Relaxed surfaces of Mg2Mo3O8 (P63mc)

Miller indices refer to the conventional cell with roughly a = 5.8 Å, c = 9.9 Å. A slab's termination, or an adsorbate's site, needn't be the most stable one. Unless it was free, the lattice is the bulk crystal's, which may come from another functional.

A (11-22) slab (20 Mg, 30 Mo and 80 O atoms), relaxed in r2SCAN+U with the first 44 atoms held:
130
Lattice="9.9839 0 0 0 11.4649 0 0 0 27.1708" pbc="T T F"
Mo 9.257 5.333 11.583
Mo 5.719 11.065 11.583
Mg 8.32 2.275 11.682
Mg 6.656 8.007 11.682
Mo 4.265 5.15 11.898
Mo 0.727 10.882 11.898
Mg 1.664 2.834 12.008
Mg 3.328 8.567 12.008
O 4.155 0.502 12.329
O 9.147 0.511 12.313
O 4.992 3.29 12.273
O 0.837 6.234 12.329
O 5.829 6.243 12.313
O 0 9.022 12.273
O 9.857 3.52 12.407
O 5.118 9.253 12.407
Mo 6.446 4.517 12.986
Mo 8.53 10.249 12.986
O 8.32 5.422 13.513
O 6.656 11.155 13.513
O 7.551 2.851 13.558
O 3.317 5.514 13.567
O 7.425 8.583 13.558
O 1.675 11.247 13.567
O 2.559 2.741 13.747
O 2.433 8.473 13.747
Mo 4.265 3.884 14.075
Mo 0.727 9.616 14.075
Mg 3.328 0.826 14.174
Mg 1.664 6.558 14.174
Mo 9.257 3.701 14.389
Mo 5.719 9.433 14.389
Mg 6.656 1.385 14.499
Mg 8.32 7.118 14.499
O 0 1.841 14.764
O 0.837 4.794 14.804
O 5.829 4.785 14.82
O 4.992 7.573 14.764
O 4.155 10.527 14.804
O 9.147 10.518 14.82
O 4.865 2.071 14.898
O 0.127 7.804 14.898
Mo 1.454 3.068 15.478
Mo 3.538 8.8 15.478
O 9.953 0.759 7.273
O 5.023 6.492 7.273
Mo 8.584 1.557 8.208
Mo 6.392 7.29 8.208
O 7.333 0.049 8.561
O 6.77 2.532 8.617
O 7.643 5.782 8.561
O 8.206 8.264 8.617
O 1.684 2.611 8.665
O 3.308 8.343 8.665
O 2.528 5.593 8.849
O 2.464 11.326 8.849
Mo 0.859 1.144 9.095
Mo 4.133 6.876 9.095
Mg 3.224 3.759 9.299
Mg 1.768 9.491 9.299
Mo 5.838 0.946 9.488
Mg 6.663 4.283 9.459
Mo 9.138 6.679 9.488
Mg 8.312 10.016 9.459
O 4.21 2.003 9.686
O 9.916 4.821 9.721
O 0.782 7.736 9.686
O 5.06 10.553 9.721
O 9.222 2.065 9.936
O 4.847 4.957 9.949
O 5.754 7.797 9.936
O 0.145 10.69 9.949
Mo 3.562 0.266 10.439
Mo 1.43 5.998 10.439
O 1.694 1.126 11.056
O 6.668 1.278 11.147
O 2.539 4.307 11.134
O 3.298 6.858 11.056
O 8.308 7.01 11.147
O 2.453 10.04 11.134
O 7.524 4.212 11.265
O 7.451 9.945 11.265
O 3.302 3.949 16.032
O 1.69 9.681 16.032
O 2.563 1.4 16.056
O 8.298 4.07 16.085
O 2.429 7.132 16.056
O 6.678 9.803 16.085
O 7.566 1.258 16.281
O 7.41 6.99 16.281
Mo 9.229 2.436 16.53
Mo 5.747 8.168 16.53
Mg 6.622 5.085 16.622
Mg 8.353 10.817 16.622
Mo 4.235 2.24 16.887
Mo 0.757 7.973 16.887
Mg 3.228 5.628 16.995
Mg 1.764 11.361 16.995
O 5 0.362 17.233
O 9.975 6.094 17.233
O 9.93 0.575 17.312
O 0.821 3.281 17.324
O 5.045 6.307 17.312
O 4.171 9.013 17.324
O 5.778 3.358 17.382
O 9.198 9.091 17.382
Mo 6.404 1.629 18.026
Mo 8.572 7.361 18.026
O 8.286 2.547 18.516
O 6.69 8.28 18.516
O 3.271 2.52 18.628
O 1.721 8.252 18.628
O 2.414 5.495 18.735
O 7.292 5.7 18.704
O 2.578 11.227 18.735
O 7.683 11.432 18.704
Mo 4.223 0.814 18.991
Mo 0.769 6.546 18.991
Mg 1.654 3.657 19.115
Mg 3.338 9.389 19.115
Mo 9.434 0.965 19.158
Mo 5.541 6.697 19.158
Mg 8.465 4.303 19.278
Mg 6.511 10.036 19.278
O 5.759 1.779 19.809
O 0.188 4.86 19.812
O 9.217 7.511 19.809
O 4.804 10.593 19.812
O 0.509 1.927 20.115
O 4.483 7.66 20.115

A (10-11) slab (12 Mg, 18 Mo and 48 O atoms), relaxed in r2SCAN+U with the first 33 atoms held:
78
Lattice="5.7642 0 0 2.8821 11.0967 0 0 0 28.3647" pbc="T T F"
O 2.882 2.65 11.748
O 4.433 8.409 11.925
O 7.096 8.409 11.925
O 5.764 2.832 11.981
Mg 5.764 6.776 11.963
O 1.432 5.325 12.158
O 4.332 5.325 12.158
Mg 5.764 0.853 12.706
Mo 1.623 3.591 13.036
Mo 4.141 3.591 13.036
O 5.764 10.028 13.601
O 2.882 10.128 13.639
O 1.331 1.794 14.041
O 4.433 1.794 14.041
O 2.882 7.076 13.977
O 5.764 7.371 13.984
Mo 4.141 8.671 13.967
Mo 7.387 8.671 13.967
O 5.764 4.105 14.344
O 2.882 4.195 14.402
Mg 2.882 0.683 14.483
Mg 5.764 5.857 15.226
Mo 5.764 2.326 15.547
Mo 2.882 7.689 15.914
O 4.332 8.998 15.883
O 7.196 8.998 15.883
O 5.764 0.405 16.207
O 2.882 0.586 16.44
Mg 2.882 4.53 16.421
O 4.214 6.163 16.383
O 7.315 6.163 16.383
O 1.45 3.08 16.616
O 4.314 3.08 16.616
O 5.764 4.985 7.176
O 2.882 4.874 7.567
Mg 2.882 3.058 8.369
Mo 4.571 5.552 8.611
Mo 6.957 5.552 8.611
O 2.882 1.06 8.772
O 5.764 1.102 9.183
O 2.882 9.632 9.413
O 5.764 9.364 9.455
O 1.554 3.873 9.627
O 4.211 3.873 9.627
Mo 4.428 10.912 9.615
Mo 7.1 10.912 9.615
O 2.882 6.28 9.837
O 5.764 6.494 9.878
Mg 5.764 2.806 10.075
Mg 2.882 8.042 10.702
Mo 2.882 4.569 11.113
O 1.451 0.219 11.432
O 4.314 0.219 11.432
Mo 5.764 9.876 11.468
Mg 5.764 9.679 17.24
Mo 1.256 1.341 17.488
Mo 4.509 1.341 17.488
O 2.882 7.813 18.06
O 5.764 7.891 18.178
O 5.764 4.789 18.385
O 2.882 5.099 18.411
Mo 4.506 6.405 18.481
Mo 7.022 6.405 18.481
O 4.439 10.676 18.533
O 7.089 10.676 18.533
O 2.882 1.943 18.815
O 5.764 1.93 18.84
Mg 2.882 9.571 18.828
Mg 2.882 3.793 19.867
Mo 2.882 0.462 20.08
Mo 5.764 5.227 20.313
O 4.355 6.623 20.356
O 7.174 6.623 20.356
O 1.253 3.817 20.817
O 4.511 3.817 20.817
Mg 5.764 2.279 20.856
O 1.458 0.763 21.04
O 4.306 0.763 21.04

A (20-21) slab (20 Mg, 30 Mo and 80 O atoms), relaxed in r2SCAN+U with the first 46 atoms held:
130
Lattice="5.7642 0 0 2.8821 20.4399 0 0 0 26.5141" pbc="T T F"
O 4.433 19.365 11.047
O 7.096 19.365 11.047
Mg 5.764 17.78 11.441
O 5.764 6.083 11.926
O 4.332 16.407 11.947
O 7.196 16.407 11.947
O 2.882 6.183 11.963
O 1.331 3.761 12.135
O 4.433 3.761 12.135
O 2.882 13.707 12.131
O 2.882 0.871 12.33
O 5.764 0.977 12.345
O 5.764 13.935 12.319
Mg 5.764 7.985 12.405
O 4.332 11.193 12.361
O 7.196 11.193 12.361
Mo 2.882 9.923 12.677
Mg 2.882 2.773 12.809
Mo 4.141 20.066 12.983
Mo 7.387 20.066 12.983
Mo 4.141 14.906 13.182
Mo 7.387 14.906 13.182
O 2.882 18.513 13.341
O 5.764 18.802 13.283
Mo 5.764 4.609 13.488
O 1.551 8.536 13.467
O 4.214 8.536 13.467
Mg 5.764 12.162 13.458
Mg 2.882 6.951 13.861
O 5.764 15.693 14.347
O 1.45 5.578 14.368
O 4.314 5.578 14.368
O 2.882 15.794 14.383
O 5.764 2.878 14.551
O 4.433 13.372 14.555
O 7.096 13.372 14.555
O 2.882 3.106 14.739
O 1.45 0.364 14.781
O 4.314 0.364 14.781
O 2.882 10.481 14.75
O 5.764 10.587 14.766
Mg 5.764 17.595 14.826
Mo 2.882 19.534 15.097
Mg 2.882 12.383 15.229
Mo 4.505 9.237 15.403
Mo 7.023 9.237 15.403
O 5.764 15.275 7.075
O 2.882 1.868 7.252
O 1.518 5.16 7.34
O 4.246 5.16 7.34
O 4.19 12.078 7.351
O 7.338 12.078 7.351
O 2.882 15.234 7.496
O 5.764 2.096 7.713
Mg 2.882 10.588 7.788
Mg 5.764 4.089 7.876
Mo 5.764 11.418 7.936
Mo 1.56 0.925 8.286
Mo 4.204 0.925 8.286
Mg 2.882 13.383 8.293
O 2.882 20.071 8.335
Mo 2.882 5.623 8.397
Mo 4.568 15.959 8.45
Mo 6.96 15.959 8.45
O 5.764 19.803 8.438
O 4.442 9.769 8.648
O 7.086 9.769 8.648
Mg 5.764 8.149 9.112
O 1.451 6.788 9.468
O 4.314 6.788 9.468
O 2.882 16.896 9.504
O 5.764 17.124 9.502
O 2.882 4.115 9.615
O 4.201 14.507 9.713
O 7.327 14.507 9.713
O 2.882 11.743 9.801
O 5.764 4.352 9.875
Mg 2.882 18.825 9.914
O 1.462 1.683 9.994
O 4.303 1.683 9.994
O 5.764 11.67 9.97
Mo 2.882 0.293 10.279
Mg 5.764 13.55 10.423
Mo 1.618 10.411 10.565
Mo 4.147 10.411 10.565
Mo 1.622 5.344 10.73
Mo 4.142 5.344 10.73
O 2.882 8.88 10.947
O 5.764 9.181 10.892
Mg 5.764 2.655 11.052
Mo 2.882 15.44 11.068
Mo 1.259 4.07 15.596
Mo 4.505 4.07 15.596
O 5.764 7.629 15.682
O 2.882 7.996 15.732
Mo 5.764 14.217 15.88
O 4.207 18.123 15.875
O 7.321 18.123 15.875
Mg 2.882 1.431 15.963
Mg 2.882 16.593 16.399
O 2.882 4.89 16.716
O 5.764 4.973 16.782
O 4.363 15.333 16.836
O 7.165 15.333 16.836
O 1.548 2.598 16.974
O 4.217 2.598 16.974
O 5.764 12.541 17.119
O 2.882 20.123 17.2
Mg 2.882 6.758 17.297
O 2.882 12.582 17.263
Mg 5.764 1.626 17.432
O 4.416 9.796 17.356
O 7.112 9.796 17.356
O 5.764 20.337 17.38
Mo 5.764 8.333 17.481
Mo 4.565 18.805 17.691
Mo 6.964 18.805 17.691
Mg 2.882 10.726 17.782
Mo 4.45 13.842 17.974
Mo 7.078 13.842 17.974
O 2.882 17.73 18.161
O 1.266 7.181 18.254
O 4.498 7.181 18.254
Mo 2.882 3.779 18.447
Mg 5.764 5.55 18.695
O 5.764 17.642 18.695
O 2.882 14.362 18.983
O 1.407 4.266 19.284
O 4.357 4.266 19.284
O 5.764 14.031 19.345

A (11-22) slab (20 Mg, 30 Mo and 80 O atoms), relaxed in r2SCAN+U with the first 52 atoms held:
130
Lattice="9.9839 0 0 0 11.4649 0 0 0 27.5456" pbc="T T F"
O 2.559 1.402 11.441
O 3.328 3.973 11.396
O 8.309 4.065 11.45
O 2.433 7.134 11.441
O 1.664 9.706 11.396
O 6.667 9.798 11.45
O 7.551 1.292 11.631
O 7.425 7.024 11.631
Mo 9.257 2.435 11.958
Mo 5.719 8.167 11.958
Mg 6.656 5.109 12.057
Mg 8.32 10.842 12.057
Mo 4.265 2.252 12.273
Mo 0.727 7.984 12.273
Mg 3.328 5.669 12.383
Mg 1.664 11.401 12.383
O 4.992 0.392 12.648
O 0 6.124 12.648
O 0.837 3.336 12.704
O 5.829 3.345 12.688
O 4.155 9.069 12.704
O 9.147 9.078 12.688
O 9.857 0.622 12.782
O 5.118 6.355 12.782
Mo 6.446 1.619 13.361
Mo 8.53 7.351 13.361
O 8.32 2.524 13.888
O 3.317 2.616 13.941
O 7.425 5.685 13.933
O 1.675 8.349 13.941
O 6.656 8.256 13.888
O 7.551 11.418 13.933
O 2.433 5.575 14.122
O 2.559 11.308 14.122
Mo 4.265 0.986 14.449
Mo 0.727 6.718 14.449
Mg 1.664 3.66 14.549
Mg 3.328 9.393 14.549
Mo 9.257 0.803 14.764
Mo 5.719 6.535 14.764
Mg 8.32 4.22 14.874
Mg 6.656 9.952 14.874
O 4.992 4.675 15.139
O 0 10.408 15.139
O 0.837 1.896 15.179
O 5.829 1.887 15.195
O 4.155 7.629 15.179
O 9.147 7.619 15.195
O 0.127 4.906 15.273
O 4.865 10.638 15.273
Mo 1.454 0.17 15.852
Mo 3.538 5.902 15.852
O 8.829 0.084 7.173
O 6.147 5.816 7.173
Mo 4.421 5.021 7.351
Mo 0.571 10.753 7.351
O 5.036 3.169 7.661
O 9.94 8.902 7.661
Mo 6.482 4.44 8.522
Mo 8.494 10.173 8.522
O 3.183 5.458 8.745
O 1.808 11.191 8.745
O 7.643 2.869 8.849
O 7.333 8.601 8.849
O 8.237 5.343 9.012
O 6.739 11.075 9.012
O 2.565 2.696 9.18
O 2.427 8.428 9.18
Mo 4.204 3.796 9.465
Mo 0.788 9.528 9.465
Mg 3.238 0.823 9.639
Mg 1.754 6.555 9.639
Mg 6.712 1.371 9.813
Mo 9.181 3.736 9.835
Mg 8.264 7.103 9.813
Mo 5.795 9.468 9.835
O 0.804 4.795 10.035
O 4.188 10.527 10.035
O 9.95 1.874 10.116
O 5.026 7.606 10.116
O 5.771 4.822 10.233
O 9.205 10.554 10.233
O 4.891 2.025 10.262
O 0.101 7.758 10.262
Mo 1.449 3.078 10.836
Mo 3.543 8.81 10.836
O 3.329 1.098 16.413
O 8.285 1.103 16.429
O 2.407 4.255 16.43
O 1.663 6.83 16.413
O 6.691 6.836 16.429
O 2.585 9.987 16.43
O 7.455 4.11 16.614
O 7.521 9.842 16.614
Mo 5.704 5.156 16.95
Mo 9.272 10.889 16.95
Mg 6.636 2.153 17.055
Mg 8.34 7.886 17.055
Mo 0.784 5.132 17.264
Mo 4.208 10.864 17.264
Mg 3.385 2.841 17.393
Mg 1.606 8.573 17.393
O 5.767 0.313 17.641
O 9.967 3.304 17.557
O 5.167 3.439 17.56
O 9.208 6.046 17.641
O 5.009 9.037 17.557
O 9.809 9.171 17.56
O 0.823 0.391 17.714
O 4.169 6.124 17.714
Mo 8.36 4.25 18.489
Mo 6.615 9.983 18.489
O 7.603 2.634 18.849
O 6.771 5.326 18.826
O 7.373 8.366 18.849
O 8.205 11.059 18.826
O 2.41 2.784 19.044
O 1.671 5.437 19.035
O 2.582 8.517 19.044
O 3.321 11.169 19.035
Mg 1.808 0.973 19.309
Mg 3.183 6.706 19.309
Mo 0.72 3.716 19.366
Mo 4.272 9.449 19.366
Mg 8.598 1.228 19.651
Mg 6.378 6.961 19.651
O 0.285 1.936 20.16
O 9.153 4.554 20.233
O 4.707 7.668 20.16
O 5.823 10.287 20.233

A (10-10) slab (12 Mg, 18 Mo and 48 O atoms), relaxed in r2SCAN+U:
78
Lattice="5.7642 0 0 0 9.9105 0 0 0 29.5558" pbc="T T F"
O 0 5.854 6.93
O 2.882 5.827 7.426
O 1.489 2.867 7.981
O 4.275 2.867 7.981
Mo 1.195 6.748 8.165
Mo 4.569 6.748 8.165
Mg 2.882 4.085 8.622
Mo 0 2.274 8.71
O 0 8.208 8.779
O 2.882 7.97 8.877
Mg 2.882 0.021 9.12
O 1.55 5.679 9.721
O 4.214 5.679 9.721
O 1.347 0.81 9.907
O 4.418 0.81 9.907
O 2.882 3.096 10.591
Mg 0 9.34 10.557
O 0 2.967 10.679
Mg 0 4.888 10.664
Mo 2.882 6.913 10.817
O 1.415 8.04 11.391
O 4.349 8.04 11.391
Mo 1.628 1.926 11.555
Mo 4.136 1.926 11.555
O 0 0.789 12.193
O 2.882 0.523 12.312
O 2.882 5.503 12.271
O 0 5.769 12.389
Mo 1.621 6.918 12.998
Mo 4.143 6.918 12.998
O 1.432 3.113 13.128
O 4.333 3.113 13.128
Mo 2.882 1.975 13.743
Mg 0 4.312 13.942
O 0 7.968 13.915
O 2.882 8.086 13.927
Mg 0 0.021 13.97
O 1.337 5.77 14.673
O 4.428 5.77 14.673
O 1.546 0.815 14.883
O 4.219 0.815 14.883
O 2.882 3.013 15.64
O 0 3.13 15.629
Mg 2.882 4.976 15.586
Mg 2.882 9.267 15.614
Mo 0 6.93 15.813
O 1.451 8.068 16.428
O 4.314 8.068 16.428
Mo 1.261 1.963 16.558
Mo 4.504 1.963 16.558
O 2.882 0.814 17.167
O 0 5.479 17.243
O 0 0.547 17.284
O 2.882 5.745 17.362
Mo 1.254 6.881 18.001
Mo 4.51 6.881 18.001
O 1.467 3.085 18.165
O 4.297 3.085 18.165
Mo 0 1.958 18.739
O 2.882 7.922 18.877
Mg 2.882 9.843 18.892
Mg 2.882 4.385 18.999
O 0 8.051 18.965
O 1.535 5.765 19.649
O 4.229 5.765 19.649
O 1.332 0.724 19.834
O 4.432 0.724 19.834
Mg 0 4.976 20.436
O 0 3.015 20.679
O 2.882 3.253 20.777
Mo 2.882 7.229 20.846
Mg 0 9.04 20.933
Mo 1.687 1.793 21.391
Mo 4.077 1.793 21.391
O 1.393 7.822 21.575
O 4.371 7.822 21.575
O 0 0.872 22.13
O 2.882 0.899 22.626

A (10-10) slab (12 Mg, 18 Mo and 48 O atoms), relaxed in r2SCAN+U:
78
Lattice="5.7642 0 0 0 9.9105 0 0 0 29.6824" pbc="T T F"
O 1.54 5.74 7.296
O 4.224 5.74 7.296
O 2.882 2.804 8.058
Mg 0 4.952 8.077
Mo 2.882 6.479 8.225
O 0 2.995 8.414
Mg 0 8.884 8.721
O 1.576 7.944 8.8
O 4.188 7.944 8.8
Mo 1.59 2.091 9.279
Mo 4.174 2.091 9.279
O 0 0.737 9.566
O 2.882 0.623 9.817
O 2.882 5.381 9.816
O 0 5.74 9.946
Mo 1.631 6.897 10.513
Mo 4.133 6.897 10.513
O 1.44 3.212 10.753
O 4.324 3.212 10.753
Mo 2.882 1.955 11.4
O 0 8.028 11.427
O 2.882 8.085 11.434
Mg 0 4.417 11.546
Mg 0 0.031 11.562
O 1.323 5.784 12.308
O 4.441 5.784 12.308
O 1.538 0.838 12.413
O 4.226 0.838 12.413
Mg 2.882 9.269 13.124
O 2.882 3.041 13.227
O 0 3.128 13.185
Mg 2.882 5.008 13.174
Mo 0 6.939 13.331
O 1.449 8.119 13.968
O 4.315 8.119 13.968
Mo 1.26 2.008 14.172
Mo 4.504 2.008 14.172
O 2.882 0.835 14.705
O 0 5.539 14.799
O 0 0.584 14.884
O 2.882 5.791 14.978
Mo 1.26 6.963 15.51
Mo 4.504 6.963 15.51
O 1.449 3.164 15.714
O 4.315 3.164 15.714
Mo 0 1.984 16.352
Mg 2.882 0.053 16.508
O 2.882 7.996 16.456
O 0 8.083 16.497
Mg 2.882 4.313 16.559
O 1.538 5.794 17.269
O 4.226 5.794 17.269
O 1.323 0.829 17.375
O 4.441 0.829 17.375
Mg 0 4.986 18.12
Mg 0 9.373 18.136
O 2.882 3.13 18.248
O 0 3.073 18.255
Mo 2.882 6.91 18.283
O 1.44 8.167 18.929
O 4.324 8.167 18.929
Mo 1.631 1.941 19.17
Mo 4.133 1.941 19.17
O 0 0.784 19.736
O 2.882 0.425 19.866
O 2.882 5.578 19.865
O 0 5.692 20.116
Mo 1.59 7.047 20.404
Mo 4.174 7.047 20.404
O 1.576 2.989 20.882
O 4.188 2.989 20.882
Mg 0 3.929 20.961
O 0 7.95 21.269
Mo 2.882 1.523 21.458
O 2.882 7.759 21.625
Mg 0 9.907 21.605
O 1.54 0.784 22.386
O 4.224 0.784 22.386

A (11-20) slab with H added as an adsorbate (1 H, 12 Mg, 18 Mo and 48 O atoms, net moment 1 μB), relaxed in r2SCAN+U with the first 20 atoms held:
79
Lattice="9.9105 0 0 0 9.9839 0 0 0 23.2449" pbc="T T F"
O 7.767 9.377 5.899
O 3.13 0.983 6.097
O 5.001 7.923 6.112
O 0.151 1.784 6.539
Mo 3.96 9.372 6.56
Mo 8.758 0.289 7.137
O 0.625 9.516 7.34
O 7.707 1.916 7.432
Mo 6.896 8.52 7.505
O 5.494 0.049 7.605
Mo 1.801 1.297 7.56
Mg 9.276 3.273 7.626
O 7.773 6.833 7.635
O 2.777 3.105 7.698
O 5.47 5.119 7.672
Mg 4.259 6.629 7.668
Mg 4.634 3.428 7.783
O 0.585 4.788 7.789
O 3.049 8.182 7.825
Mg 9.371 6.085 8.684
Mo 6.82 0.836 8.811
O 7.968 4.303 8.885
O 5.63 7.507 8.897
O 8.244 9.283 8.913
O 0.665 2.393 9
O 2.98 5.711 9.04
Mo 1.797 9.043 9.002
O 2.923 0.702 9.112
O 5.592 2.467 9.119
Mo 6.649 5.758 9.085
Mo 1.781 4.156 9.161
O 0.664 7.441 9.313
O 7.896 1.71 10.332
O 5.736 0.129 10.426
Mo 6.838 3.591 10.374
O 7.92 6.705 10.382
Mg 4.114 1.567 10.458
O 0.367 4.993 10.45
O 5.351 4.986 10.495
Mg 4.938 8.337 10.511
Mg 9.853 1.577 10.566
O 2.984 3.275 10.638
Mo 1.882 6.359 10.554
O 2.965 8.231 10.574
O 0.667 9.766 10.621
Mg 9.057 8.349 10.696
O 5.636 2.52 11.693
Mo 6.798 5.687 11.817
O 7.986 4.143 11.876
Mo 1.647 4.219 11.863
O 0.73 7.475 11.907
Mo 6.779 0.931 12.011
O 3.001 5.66 12.042
O 5.701 7.448 12.044
O 3.152 0.715 12.056
O 0.659 2.48 12.086
Mg 4.387 3.969 12.095
Mo 1.918 9.162 12.164
O 7.922 9.257 12.224
O 5.553 5.118 13.153
Mg 4.319 6.659 13.294
O 7.91 1.779 13.373
O 2.912 3.288 13.385
Mg 9.185 3.285 13.369
O 0.547 4.804 13.365
O 7.924 6.61 13.375
Mg 9.817 6.569 13.364
O 5.788 0.054 13.547
O 2.966 8.095 13.487
Mo 1.808 1.394 13.558
Mo 6.854 8.207 13.674
O 0.728 9.621 13.751
H 2.803 3.747 14.227
Mo 8.961 0.409 14.334
Mo 4.084 9.504 14.312
O 0.198 1.981 14.718
O 5.23 7.859 14.695
O 3.119 0.793 15.116
O 8.085 9.025 15.15

A (11-20) slab with H added as an adsorbate (1 H, 12 Mg, 18 Mo and 48 O atoms, net moment 1 μB), relaxed in r2SCAN+U with the first 20 atoms held:
79
Lattice="9.9105 0 0 0 9.9839 0 0 0 23.2449" pbc="T T F"
O 7.767 9.377 5.899
O 3.13 0.983 6.097
O 5.001 7.923 6.112
O 0.151 1.784 6.539
Mo 3.96 9.372 6.56
Mo 8.758 0.289 7.137
O 0.625 9.516 7.34
O 7.707 1.916 7.432
Mo 6.896 8.52 7.505
O 5.494 0.049 7.605
Mo 1.801 1.297 7.56
Mg 9.276 3.273 7.626
O 7.773 6.833 7.635
O 2.777 3.105 7.698
O 5.47 5.119 7.672
Mg 4.259 6.629 7.668
Mg 4.634 3.428 7.783
O 0.585 4.788 7.789
O 3.049 8.182 7.825
Mg 9.371 6.085 8.684
Mo 6.798 0.858 8.847
O 7.959 4.306 8.902
O 5.644 7.501 8.91
O 8.234 9.296 8.927
O 0.662 2.398 8.998
O 2.995 5.704 9.019
Mo 1.807 9.065 8.977
O 2.909 0.723 9.15
O 5.599 2.503 9.113
Mo 6.637 5.757 9.074
Mo 1.783 4.16 9.157
O 0.653 7.47 9.315
O 7.899 1.765 10.313
O 5.653 0.146 10.393
Mo 6.799 3.605 10.398
O 0.367 5.01 10.44
O 7.981 6.717 10.377
Mg 4.105 1.573 10.536
O 5.355 5.058 10.537
Mo 1.889 6.362 10.519
O 2.98 8.223 10.528
Mg 4.944 8.336 10.513
Mg 9.863 1.636 10.602
O 2.959 3.276 10.642
O 0.683 9.811 10.605
Mg 9.087 8.403 10.7
O 5.597 2.592 11.668
Mo 6.884 5.812 11.711
O 7.917 4.194 11.926
Mo 1.666 4.281 11.909
O 0.725 7.475 11.922
Mo 6.812 0.941 12.015
O 3.039 5.713 12.011
O 0.662 2.553 12.131
Mg 4.343 3.983 12.103
O 5.711 7.418 12.069
Mo 1.902 9.109 12.098
O 3.115 0.703 12.365
O 8.126 9.252 12.358
O 5.498 5.1 13.281
Mg 4.276 6.699 13.34
O 2.913 3.431 13.375
Mg 9.173 3.354 13.372
O 0.516 4.877 13.356
O 7.888 6.556 13.364
Mg 9.776 6.636 13.414
O 2.995 8.148 13.434
O 7.981 1.811 13.464
O 5.889 0.108 13.639
Mo 6.895 8.253 13.735
O 0.979 9.921 13.693
Mo 1.94 1.826 13.762
H 5.95 4.749 14.052
Mo 9.083 0.409 14.156
Mo 4.096 9.624 14.19
O 0.267 2.072 14.73
O 5.213 7.931 14.667
O 8.367 8.857 14.961
O 3.286 0.969 15.108

A (11-20) slab with H added as an adsorbate (1 H, 12 Mg, 18 Mo and 48 O atoms, net moment 1 μB), relaxed in r2SCAN+U with the first 20 atoms held:
79
Lattice="9.9105 0 0 0 9.9839 0 0 0 23.2449" pbc="T T F"
O 7.767 9.377 5.899
O 3.13 0.983 6.097
O 5.001 7.923 6.112
O 0.151 1.784 6.539
Mo 3.96 9.372 6.56
Mo 8.758 0.289 7.137
O 0.625 9.516 7.34
O 7.707 1.916 7.432
Mo 6.896 8.52 7.505
O 5.494 0.049 7.605
Mo 1.801 1.297 7.56
Mg 9.276 3.273 7.626
O 7.773 6.833 7.635
O 2.777 3.105 7.698
O 5.47 5.119 7.672
Mg 4.259 6.629 7.668
Mg 4.634 3.428 7.783
O 0.585 4.788 7.789
O 3.049 8.182 7.825
Mg 9.371 6.085 8.684
Mo 6.808 0.849 8.819
O 7.957 4.288 8.856
O 5.635 7.516 8.898
O 8.238 9.293 8.911
O 0.67 2.397 8.996
O 3 5.702 9.021
Mo 1.811 9.054 8.995
O 5.568 2.461 9.138
Mo 6.661 5.769 9.075
O 2.908 0.712 9.162
Mo 1.787 4.165 9.153
O 0.675 7.458 9.303
O 7.901 1.707 10.326
O 7.967 6.728 10.33
Mo 6.864 3.598 10.368
O 0.372 5.002 10.432
O 5.725 0.126 10.464
Mg 4.103 1.595 10.501
Mo 1.893 6.352 10.518
O 2.993 8.204 10.534
Mg 4.967 8.305 10.537
Mg 9.861 1.632 10.59
O 2.973 3.28 10.64
O 5.409 5.038 10.584
O 0.637 9.802 10.598
Mg 9.046 8.373 10.666
O 5.606 2.532 11.721
O 7.945 4.096 11.872
Mo 1.669 4.27 11.893
Mo 6.859 5.846 11.877
O 0.694 7.473 11.901
Mo 6.761 0.968 12.02
O 3.028 5.713 12.019
O 0.662 2.54 12.117
Mg 4.368 4.002 12.095
Mo 1.878 9.097 12.076
O 5.631 7.526 12.177
O 7.982 9.325 12.327
O 3.095 0.695 12.373
Mg 9.143 3.366 13.304
O 0.506 4.865 13.337
O 7.902 1.845 13.378
O 2.899 3.393 13.357
O 5.431 5.097 13.395
Mg 9.771 6.62 13.398
Mg 4.236 6.722 13.387
O 7.885 6.681 13.498
O 2.901 8.136 13.481
O 5.806 0.159 13.597
O 0.886 9.939 13.606
Mo 1.886 1.824 13.748
Mo 6.808 8.306 13.778
Mo 9.007 0.437 14.152
H 5.794 4.658 14.169
Mo 4.004 9.652 14.168
O 0.194 2.077 14.706
O 5.148 8.004 14.736
O 3.197 0.943 15.141
O 8.277 8.998 15.052

A (11-20) slab with H added as an adsorbate (1 H, 12 Mg, 18 Mo and 48 O atoms, net moment 1 μB), relaxed in r2SCAN+U with the first 20 atoms held:
79
Lattice="9.9105 0 0 0 9.9839 0 0 0 23.2449" pbc="T T F"
O 7.767 9.377 5.899
O 3.13 0.983 6.097
O 5.001 7.923 6.112
O 0.151 1.784 6.539
Mo 3.96 9.372 6.56
Mo 8.758 0.289 7.137
O 0.625 9.516 7.34
O 7.707 1.916 7.432
Mo 6.896 8.52 7.505
O 5.494 0.049 7.605
Mo 1.801 1.297 7.56
Mg 9.276 3.273 7.626
O 7.773 6.833 7.635
O 2.777 3.105 7.698
O 5.47 5.119 7.672
Mg 4.259 6.629 7.668
Mg 4.634 3.428 7.783
O 0.585 4.788 7.789
O 3.049 8.182 7.825
Mg 9.371 6.085 8.684
Mo 6.824 0.838 8.805
O 7.963 4.316 8.881
O 5.625 7.513 8.897
O 8.235 9.279 8.904
O 0.671 2.4 8.992
O 3.001 5.704 9.035
Mo 1.79 9.066 8.997
O 2.935 0.71 9.145
O 5.595 2.47 9.131
Mo 6.64 5.765 9.085
Mo 1.791 4.172 9.156
O 0.67 7.44 9.275
O 7.92 1.734 10.311
Mo 6.83 3.601 10.354
O 0.373 4.972 10.449
O 7.898 6.721 10.384
O 5.75 0.134 10.45
Mg 4.118 1.566 10.515
O 5.337 4.979 10.495
Mo 1.866 6.35 10.537
Mg 4.906 8.342 10.495
O 0.626 9.792 10.535
Mg 9.895 1.615 10.585
O 2.939 8.231 10.568
O 2.968 3.243 10.653
Mg 9.072 8.358 10.652
O 5.679 2.527 11.718
Mo 6.78 5.703 11.79
Mo 1.721 4.24 11.917
O 7.971 4.162 11.856
O 0.617 7.446 11.86
Mo 6.834 0.944 11.977
O 3.014 5.718 12.03
O 5.673 7.484 12.054
Mo 1.833 9.09 12.148
O 0.684 2.467 12.169
Mg 4.406 3.937 12.205
O 7.95 9.272 12.225
O 3.415 0.593 12.399
O 5.575 5.161 13.165
O 2.921 3.387 13.343
Mg 9.158 3.353 13.278
Mg 9.771 6.54 13.318
Mg 4.29 6.652 13.337
O 8.032 1.746 13.386
O 0.522 4.808 13.364
O 7.881 6.619 13.375
O 5.867 0.118 13.536
Mo 1.961 1.64 13.622
O 2.981 8.113 13.559
Mo 6.859 8.223 13.624
O 0.726 9.861 13.743
Mo 4.085 9.593 14.083
Mo 8.96 0.398 14.42
O 5.203 8.031 14.67
O 0.185 2.215 14.877
O 3.278 0.675 15.202
O 8.123 8.979 15.153
H 0.405 2.487 15.772
